Relaxed crystal structures

PdCu2Bi (Fm-3m), relaxed in r2SCAN+rVV10:
{"group": "Fm-3m", "cell": {"a": 6.344}, "sites": [["Pd", "4a", 0, 0, 0], ["Cu", "8c", 0.25, 0.25, 0.25], ["Bi", "4b", 0.5, 0.5, 0.5]]}

PdCu2Bi (Pmmn), relaxed in r2SCAN+rVV10:
{"group": "Pmmn", "origin": 1, "cell": {"a": 5.605, "b": 4.224, "c": 5.516}, "sites": [["Bi", "2a", 0, 0, 0.6319], ["Pd", "2b", 0, 0.5, 0.2672], ["Cu", "4f", 0.2411, 0, 0.1254]]}

PdCu2Bi (P3), relaxed in r2SCAN+rVV10:
{"group": "P3", "cell": {"a": 4.369, "c": 12.362}, "sites": [["Cu", "3d", 0.3339, -0.0034, 0], ["Cu", "1a", 0, 0, 0.1615], ["Cu", "1c", "2/3", "1/3", 0.1607], ["Bi", "1b", "1/3", "2/3", 0.2651], ["Pd", "1a", 0, 0, 0.3759], ["Bi", "1c", "2/3", "1/3", 0.4914], ["Pd", "1a", 0, 0, 0.6004], ["Bi", "1b", "1/3", "2/3", 0.7158], ["Pd", "1a", 0, 0, 0.8255], ["Cu", "1c", "2/3", "1/3", 0.8388]]}

PdCu2Bi (P3), relaxed in r2SCAN+rVV10:
{"group": "P3", "cell": {"a": 4.314, "c": 83.914}, "sites": [["Cu", "3d", 0.667, -0.0021, 0], ["Cu", "1a", 0, 0, 0.0246], ["Cu", "1b", "1/3", "2/3", 0.0245], ["Cu", "1c", "2/3", "1/3", 0.0247], ["Cu", "3d", 0.3334, -0.0003, 0.0494], ["Cu", "3d", 0.6667, 0.0001, 0.0741], ["Cu", "1a", 0, 0, 0.0988], ["Cu", "1b", "1/3", "2/3", 0.0988], ["Cu", "1c", "2/3", "1/3", 0.0988], ["Cu", "3d", 0.3335, 0, 0.1236], ["Cu", "3d", 0.6665, 0, 0.1483], ["Cu", "1a", 0, 0, 0.1731], ["Cu", "1b", "1/3", "2/3", 0.1731], ["Cu", "1c", "2/3", "1/3", 0.173], ["Cu", "3d", 0.3335, 0, 0.1978], ["Cu", "3d", 0.6665, -0.0001, 0.2225], ["Cu", "1a", 0, 0, 0.2473], ["Cu", "1b", "1/3", "2/3", 0.2472], ["Cu", "1c", "2/3", "1/3", 0.2473], ["Cu", "3d", 0.3341, -0.0004, 0.272], ["Cu", "3d", 0.6652, -0.0029, 0.2966], ["Cu", "1c", "2/3", "1/3", 0.3202], ["Pd", "1a", 0, 0, 0.323], ["Bi", "1b", "1/3", "2/3", 0.3392], ["Bi", "1c", "2/3", "1/3", 0.3732], ["Bi", "1b", "1/3", "2/3", 0.4066], ["Bi", "1c", "2/3", "1/3", 0.4399], ["Bi", "1b", "1/3", "2/3", 0.4732], ["Bi", "1c", "2/3", "1/3", 0.5066], ["Bi", "1b", "1/3", "2/3", 0.5399], ["Bi", "1c", "2/3", "1/3", 0.5733], ["Bi", "1b", "1/3", "2/3", 0.6066], ["Bi", "1c", "2/3", "1/3", 0.64], ["Bi", "1b", "1/3", "2/3", 0.6734], ["Bi", "1c", "2/3", "1/3", 0.7067], ["Bi", "1b", "1/3", "2/3", 0.74], ["Bi", "1c", "2/3", "1/3", 0.7734], ["Bi", "1b", "1/3", "2/3", 0.8067], ["Bi", "1c", "2/3", "1/3", 0.8402], ["Bi", "1b", "1/3", "2/3", 0.8735], ["Bi", "1c", "2/3", "1/3", 0.9067], ["Bi", "1b", "1/3", "2/3", 0.9402], ["Bi", "1c", "2/3", "1/3", 0.9718], ["Pd", "1a", 0, 0, 0.3565], ["Pd", "1a", 0, 0, 0.3898], ["Pd", "1a", 0, 0, 0.4232], ["Pd", "1a", 0, 0, 0.4566], ["Pd", "1a", 0, 0, 0.4899], ["Pd", "1a", 0, 0, 0.5232], ["Pd", "1a", 0, 0, 0.5566], ["Pd", "1a", 0, 0, 0.59], ["Pd", "1a", 0, 0, 0.6233], ["Pd", "1a", 0, 0, 0.6567], ["Pd", "1a", 0, 0, 0.69], ["Pd", "1a", 0, 0, 0.7233], ["Pd", "1a", 0, 0, 0.7567], ["Pd", "1a", 0, 0, 0.7901], ["Pd", "1a", 0, 0, 0.8234], ["Pd", "1a", 0, 0, 0.8568], ["Pd", "1a", 0, 0, 0.8901], ["Pd", "1a", 0, 0, 0.9235], ["Pd", "1a", 0, 0, 0.9571]]}

PdCu2Bi (P1), relaxed in r2SCAN+rVV10:
{"group": "P1", "cell": {"a": 4.315, "b": 4.315, "c": 79.755, "alpha": 89.45, "beta": 89.47, "gamma": 120.03}, "sites": [["Cu", "1a", 0.6667, 0, 0], ["Cu", "1a", -0.0043, 0.6654, 0.0001], ["Cu", "1a", 0.3307, 0.3288, 0.0002], ["Cu", "1a", -0.0115, -0.0111, 0.026], ["Cu", "1a", 0.3224, 0.6564, 0.0261], ["Cu", "1a", 0.6558, 0.3226, 0.0259], ["Cu", "1a", 0.3139, -0.0191, 0.052], ["Cu", "1a", -0.02, 0.314, 0.052], ["Cu", "1a", 0.6465, 0.6465, 0.052], ["Cu", "1a", 0.6379, -0.0285, 0.078], ["Cu", "1a", -0.0286, 0.6384, 0.078], ["Cu", "1a", 0.3043, 0.305, 0.078], ["Cu", "1a", -0.0379, -0.0374, 0.104], ["Cu", "1a", 0.2957, 0.6296, 0.104], ["Cu", "1a", 0.6293, 0.2961, 0.104], ["Cu", "1a", 0.287, -0.0459, 0.13], ["Cu", "1a", -0.0461, 0.2875, 0.13], ["Cu", "1a", 0.6199, 0.6202, 0.13], ["Cu", "1a", 0.6117, -0.0548, 0.156], ["Cu", "1a", -0.0551, 0.6118, 0.156], ["Cu", "1a", 0.278, 0.2784, 0.1561], ["Cu", "1a", -0.0644, -0.0641, 0.182], ["Cu", "1a", 0.2696, 0.6034, 0.182], ["Cu", "1a", 0.6031, 0.2695, 0.182], ["Cu", "1a", 0.2606, -0.0723, 0.208], ["Cu", "1a", -0.0722, 0.2609, 0.208], ["Cu", "1a", 0.5936, 0.5935, 0.208], ["Cu", "1a", 0.5853, -0.0814, 0.2339], ["Cu", "1a", -0.0814, 0.5852, 0.234], ["Cu", "1a", 0.2518, 0.2518, 0.2341], ["Cu", "1a", -0.091, -0.0911, 0.26], ["Cu", "1a", 0.2435, 0.5773, 0.26], ["Cu", "1a", 0.5773, 0.2428, 0.26], ["Cu", "1a", 0.2311, -0.0953, 0.2859], ["Cu", "1a", -0.0915, 0.2376, 0.2859], ["Cu", "1a", 0.5639, 0.5601, 0.2859], ["Cu", "1a", 0.5597, -0.1072, 0.3099], ["Cu", "1a", -0.1075, 0.5589, 0.3115], ["Pd", "1a", 0.2229, 0.2225, 0.3206], ["Pd", "1a", 0.2115, 0.2089, 0.3579], ["Pd", "1a", 0.1993, 0.1964, 0.3934], ["Pd", "1a", 0.1875, 0.184, 0.4286], ["Pd", "1a", 0.1756, 0.1716, 0.4637], ["Pd", "1a", 0.1635, 0.1593, 0.4988], ["Pd", "1a", 0.1515, 0.147, 0.5338], ["Pd", "1a", 0.1394, 0.1346, 0.5689], ["Pd", "1a", 0.1272, 0.1222, 0.604], ["Pd", "1a", 0.1151, 0.11, 0.639], ["Pd", "1a", 0.1029, 0.0978, 0.6741], ["Pd", "1a", 0.0907, 0.0856, 0.7092], ["Pd", "1a", 0.0786, 0.0735, 0.7443], ["Pd", "1a", 0.0663, 0.0613, 0.7793], ["Pd", "1a", 0.0541, 0.0492, 0.8144], ["Pd", "1a", 0.042, 0.0372, 0.8494], ["Pd", "1a", 0.0295, 0.025, 0.8845], ["Pd", "1a", 0.017, 0.0127, 0.9197], ["Pd", "1a", 0.0046, 0.0005, 0.955], ["Bi", "1a", 0.5501, 0.8813, 0.3422], ["Bi", "1a", 0.8719, 0.5356, 0.3762], ["Bi", "1a", 0.5265, 0.8569, 0.4112], ["Bi", "1a", 0.8483, 0.511, 0.4462], ["Bi", "1a", 0.5028, 0.8322, 0.4812], ["Bi", "1a", 0.8243, 0.4864, 0.5162], ["Bi", "1a", 0.4787, 0.8075, 0.5514], ["Bi", "1a", 0.8, 0.4617, 0.5864], ["Bi", "1a", 0.4544, 0.7829, 0.6215], ["Bi", "1a", 0.7758, 0.4372, 0.6566], ["Bi", "1a", 0.4301, 0.7584, 0.6916], ["Bi", "1a", 0.7514, 0.4128, 0.7267], ["Bi", "1a", 0.4057, 0.7342, 0.7617], ["Bi", "1a", 0.727, 0.3885, 0.7968], ["Bi", "1a", 0.3812, 0.7099, 0.832], ["Bi", "1a", 0.7025, 0.3644, 0.867], ["Bi", "1a", 0.3564, 0.6856, 0.902], ["Bi", "1a", 0.6778, 0.34, 0.9371], ["Bi", "1a", 0.3325, 0.6619, 0.9705]]}

Pd2Cu12Bi3 (C2), no spin, relaxed in r2SCAN+rVV10:
{"group": "C2", "cell": {"a": 4.334, "b": 7.483, "c": 16.321, "beta": 95.89}, "sites": [["Pd", "4c", 0.0339, 0, 0.0871], ["Cu", "4c", 0.0652, 0.8327, 0.6897], ["Cu", "4c", 0.0707, 0.1649, 0.6908], ["Cu", "4c", 0.0716, 0.5003, 0.6911], ["Cu", "4c", 0.1891, 0, 0.564], ["Cu", "4c", 0.1895, 0.6649, 0.5637], ["Cu", "4c", 0.1908, 0.333, 0.5629], ["Bi", "2a", 0, 0.6663, 0], ["Bi", "4c", 0.0634, 0.3339, 0.1643]]}

PdCu2Bi (C2/m), relaxed in r2SCAN+rVV10:
{"group": "C2/m", "cell": {"a": 13.257, "b": 3.582, "c": 33.738, "beta": 94.95}, "sites": [["Pd", "4i", 0.0374, 0, 0.2123], ["Pd", "4i", 0.0547, 0, 0.2975], ["Pd", "4i", 0.1519, 0, 0.6846], ["Pd", "4i", 0.2151, 0, 0.1131], ["Pd", "4i", 0.3994, 0, 0.0102], ["Pd", "4i", 0.4164, 0, 0.0964], ["Cu", "4i", 0.0297, 0, 0.5361], ["Cu", "4i", 0.0889, 0, 0.6088], ["Cu", "4i", 0.0977, 0, 0.3773], ["Cu", "4i", 0.1585, 0, 0.4494], ["Cu", "4i", 0.2173, 0, 0.5215], ["Cu", "4i", 0.2762, 0, 0.5931], ["Cu", "4i", 0.2859, 0, 0.363], ["Cu", "4i", 0.3344, 0, 0.6633], ["Cu", "4i", 0.3473, 0, 0.4349], ["Cu", "4i", 0.4057, 0, 0.5073], ["Cu", "4i", 0.4655, 0, 0.5795], ["Cu", "4i", 0.4781, 0, 0.3475], ["Bi", "4i", 0.0427, 0, 0.0546], ["Bi", "4i", 0.1431, 0, 0.8433], ["Bi", "4i", 0.2283, 0, 0.951], ["Bi", "4i", 0.3202, 0, 0.7446], ["Bi", "4i", 0.4129, 0, 0.257], ["Bi", "4i", 0.4129, 0, 0.849]]}
